Relaxed surfaces of SeGaI (R3m)

Miller indices refer to the conventional cell with roughly a = 3.9 Å, c = 20.7 Å. A slab's termination, or an adsorbate's site, needn't be the most stable one. Unless it was free, the lattice is the bulk crystal's, which may come from another functional.

A (0001) slab (2 Ga, 2 I and 2 Se atoms), relaxed in r2SCAN+D4 with the first 3 atoms held:
6
Lattice="3.9054 0 0 -1.9527 3.3822 0 0 0 24.6602" pbc="T T F"
I 1.953 1.127 10.675
Se 0 2.255 13.985
Ga 0 0 15.051
Se 0 0 7.142
Ga 1.953 1.127 8.212
I 0 0 17.512

A (11-20) slab (9 Ga, 9 I and 9 Se atoms), relaxed in r2SCAN+D4 with the first 9 atoms held:
27
Lattice="6.7643 0 0 2.2548 6.8454 0 0 0 29.9015" pbc="T T F"
Ga 1.127 1.061 12.998
I 7.892 3.53 12.998
Se 5.637 6.841 12.998
Ga 4.51 1.061 14.951
I 4.51 3.53 14.951
Se 2.255 6.841 14.951
Ga 1.127 1.061 16.903
I 7.892 3.53 16.903
Se 5.637 6.841 16.903
I 3.563 1.593 5.519
Se 2.336 6.564 7.238
Ga 4.706 0.535 7.42
I 1.143 3.349 8.626
Ga 1.073 0.893 9.057
Se 5.6 6.668 9.266
I 4.508 3.446 10.741
Ga 4.544 0.994 11.085
Se 2.269 6.799 11.115
Ga 4.544 0.994 18.816
Se 2.269 6.799 18.786
I 4.508 3.446 19.16
Se 5.6 6.668 20.635
Ga 1.073 0.893 20.844
I 1.143 3.349 21.276
Ga 4.706 0.535 22.482
Se 2.336 6.564 22.663
I 3.563 1.593 24.382

A (1 0 -1 10) slab (9 Ga, 9 I and 9 Se atoms), relaxed in r2SCAN+D4 with the first 15 atoms held:
27
Lattice="3.9054 0 0 0 13.1894 0 0 0 31.9296" pbc="T T F"
I 1.953 0.869 12.406
Se 0 7.405 12.502
Ga 0 9.885 12.762
I 0 3.76 14.162
Se 1.953 10.296 14.257
Ga 1.953 12.776 14.517
I 1.953 6.65 15.917
Se 0 13.187 16.013
Ga 0 2.478 16.272
I 0 9.541 17.672
Se 1.953 2.889 17.768
Ga 1.953 5.369 18.028
I 1.953 12.432 19.428
Se 0 5.78 19.523
Ga 0 8.26 19.783
I 0 3.626 7.234
I 1.953 7.513 8.652
Ga 0 4.749 9.438
I 0 10.879 10.485
Se 1.953 4.488 10.926
Ga 1.953 6.934 11.131
Se 1.953 8.608 21.227
I 0 2.247 21.627
Ga 1.953 11.101 21.557
Se 0 11.386 22.969
Ga 0 0.661 23.684
Se 1.953 0.808 25.023

A (1 0 -1 10) slab (9 Ga, 9 I and 9 Se atoms), relaxed in r2SCAN+D4 with the first 15 atoms held:
27
Lattice="3.9054 0 0 0 13.1894 0 0 0 31.9296" pbc="T T F"
I 1.953 0.869 12.406
Se 0 7.405 12.502
Ga 0 9.885 12.762
I 0 3.76 14.162
Se 1.953 10.296 14.257
Ga 1.953 12.776 14.517
I 1.953 6.65 15.917
Se 0 13.187 16.013
Ga 0 2.478 16.272
I 0 9.541 17.672
Se 1.953 2.889 17.768
Ga 1.953 5.369 18.028
I 1.953 12.432 19.428
Se 0 5.78 19.523
Ga 0 8.26 19.783
I 0 3.451 7.311
I 1.953 7.512 8.657
Ga 0 4.735 9.433
I 0 10.886 10.489
Se 1.953 4.461 10.959
Ga 1.953 6.905 11.13
Se 1.953 8.61 21.227
I 0 2.27 21.635
Ga 1.953 11.103 21.554
Se 0 11.391 22.968
Ga 0 0.67 23.666
Se 1.953 0.806 25.014

A (01-18) slab (8 Ga, 8 I and 8 Se atoms), relaxed in r2SCAN+D4 with the first 9 atoms held:
24
Lattice="3.9054 0 0 0 11.3227 0 0 0 30.7274" pbc="T T F"
Se 1.953 3.238 13.274
Ga 0 4.78 13.441
I 1.953 8.967 13.364
Se 0 0.544 15.319
I 0 6.273 15.408
Ga 1.953 2.086 15.486
Se 1.953 9.172 17.364
I 1.953 3.579 17.453
Ga 0 10.715 17.531
Se 0 11.29 7.329
I 1.953 3.625 8.326
Ga 1.953 1.125 8.468
Se 1.953 8.449 9.258
Ga 0 9.927 9.33
I 0 0.498 11.066
Se 0 5.87 11.225
Ga 1.953 7.357 11.497
Se 0 6.595 19.376
I 0 0.834 19.536
Ga 1.953 8.035 19.614
Se 1.953 3.774 21.105
Ga 0 5.092 21.454
I 1.953 9.412 21.701
I 0 6.335 23.691
